Relaxed structures: Im-3m W(110) on P2/c GdTaO4(010)

4 cells of W(110) on 1 of GdTaO4(010), with [1-13] along [100]; the film is strained by +1.1% and −4.7% in the plane and +1.6% along its normal. The learned potential PET-MAD placed the film on the substrate, for up to three pairs of terminations. DFT then relaxed up to 6 Å on each side of the interface, with the rest of the substrate held and the rest of the film rigid, and the same atoms of each slab alone.

The interface (8 Gd, 32 O, 8 Ta and 24 W atoms), relaxed in r2SCAN+rVV10:
72
Lattice="5.141 0 0 0.6189 5.2896 0 0 0 48" pbc="T T F"
O 4.016 2.881 6.875
O 2.053 5.063 6.873
Gd 5.294 1.325 7.83
Ta 3.032 3.969 7.979
O 1.66 2.725 8.717
O 4.407 5.21 8.72
O 1.393 0.063 9.525
O 4.055 2.581 9.526
Ta 2.725 1.322 10.213
Gd 0.464 3.968 10.564
O 3.907 0.508 11.397
O 1.541 2.136 11.395
O 4.216 3.185 12.288
O 1.853 4.75 12.288
Gd 0.155 1.322 13.114
Ta 3.035 3.967 13.508
O 1.701 2.689 14.225
O 4.369 5.245 14.225
O 1.391 0.045 14.899
O 4.059 2.6 14.899
Ta 2.725 1.322 15.617
Gd 0.464 3.967 16.01
O 3.907 0.54 16.837
O 1.544 2.105 16.837
O 4.216 3.185 17.75
O 1.853 4.75 17.75
Gd 0.155 1.322 18.576
Ta 3.035 3.967 18.969
O 1.701 2.689 19.687
O 4.369 5.245 19.687
O 1.391 0.045 20.361
O 4.059 2.6 20.361
Ta 2.725 1.322 21.079
Gd 0.464 3.967 21.472
O 3.907 0.54 22.298
O 1.544 2.105 22.298
O 4.214 3.181 23.221
O 1.856 4.751 23.221
Gd 0.155 1.321 24.042
Ta 3.035 3.965 24.437
O 1.724 2.653 25.122
O 4.348 5.276 25.122
O 4.091 2.648 25.869
O 1.98 5.28 25.87
Ta 2.727 1.319 26.471
Gd 0.465 3.963 27.032
O 3.834 0.517 27.74
O 1.621 2.121 27.741
W 3.959 0.615 29.843
W 1.497 2.012 29.844
W 4.214 3.283 30.071
W 1.861 4.634 30.07
W 2.578 0.008 32.207
W 0.158 1.313 32.205
W 2.879 2.618 32.207
W 0.467 3.958 32.197
W 3.938 0.65 34.471
W 1.518 1.975 34.471
W 4.246 3.298 34.469
W 1.83 4.618 34.469
W 0.158 1.313 36.737
W 2.883 2.635 36.737
W 0.468 3.958 36.737
W 3.193 5.28 36.737
W 3.941 0.653 38.995
W 1.525 1.975 38.995
W 4.25 3.298 38.995
W 1.835 4.62 38.995
W 0.166 1.314 41.189
W 2.891 2.636 41.189
W 0.475 3.959 41.189
W 3.201 5.281 41.189

The slab of P2/c GdTaO4(010) alone (8 Gd, 32 O and 8 Ta atoms), relaxed in r2SCAN+rVV10:
48
Lattice="5.141 0 0 0.6189 5.2896 0 0 0 34.56" pbc="T T F"
O 4.016 2.881 6.861
O 2.053 5.063 6.859
Gd 5.294 1.325 7.816
Ta 3.032 3.969 7.965
O 1.66 2.725 8.704
O 4.407 5.21 8.706
O 1.393 0.063 9.511
O 4.055 2.581 9.512
Ta 2.725 1.322 10.2
Gd 0.464 3.968 10.55
O 3.907 0.508 11.383
O 1.541 2.136 11.381
O 4.216 3.185 12.274
O 1.853 4.75 12.274
Gd 0.155 1.322 13.101
Ta 3.035 3.967 13.494
O 1.701 2.689 14.212
O 4.369 5.245 14.212
O 1.391 0.045 14.886
O 4.059 2.6 14.886
Ta 2.725 1.322 15.603
Gd 0.464 3.967 15.996
O 3.907 0.54 16.823
O 1.544 2.105 16.823
O 4.216 3.185 17.736
O 1.853 4.75 17.736
Gd 0.155 1.322 18.562
Ta 3.035 3.967 18.956
O 1.701 2.689 19.674
O 4.369 5.245 19.674
O 1.391 0.045 20.347
O 4.059 2.6 20.347
Ta 2.725 1.322 21.065
Gd 0.464 3.967 21.458
O 3.907 0.54 22.285
O 1.544 2.105 22.285
O 4.203 3.16 23.209
O 1.867 4.774 23.209
Gd 0.155 1.322 24.047
Ta 3.035 3.967 24.405
O 1.709 2.705 25.097
O 4.362 5.229 25.097
O 1.351 0.076 25.895
O 4.101 2.568 25.895
Ta 2.726 1.322 26.63
Gd 0.465 3.967 26.831
O 3.695 0.252 27.76
O 1.756 2.391 27.76

The strained slab of Im-3m W(110) alone (24 W atoms), relaxed in r2SCAN+rVV10:
24
Lattice="5.141 0 0 0.6189 5.2896 0 0 0 25.6" pbc="T T F"
W 3.937 0.646 7.201
W 1.521 1.969 7.201
W 4.247 3.291 7.201
W 1.831 4.614 7.201
W 0.157 1.307 9.401
W 2.883 2.629 9.401
W 0.467 3.952 9.401
W 3.192 5.274 9.4
W 3.935 0.646 11.674
W 1.519 1.968 11.674
W 4.245 3.291 11.674
W 1.829 4.613 11.674
W 0.156 1.307 13.937
W 2.881 2.629 13.937
W 0.466 3.952 13.937
W 3.191 5.274 13.937
W 3.939 0.647 16.195
W 1.523 1.969 16.195
W 4.248 3.292 16.195
W 1.833 4.614 16.195
W 0.164 1.308 18.389
W 2.889 2.63 18.389
W 0.473 3.953 18.389
W 3.199 5.275 18.389
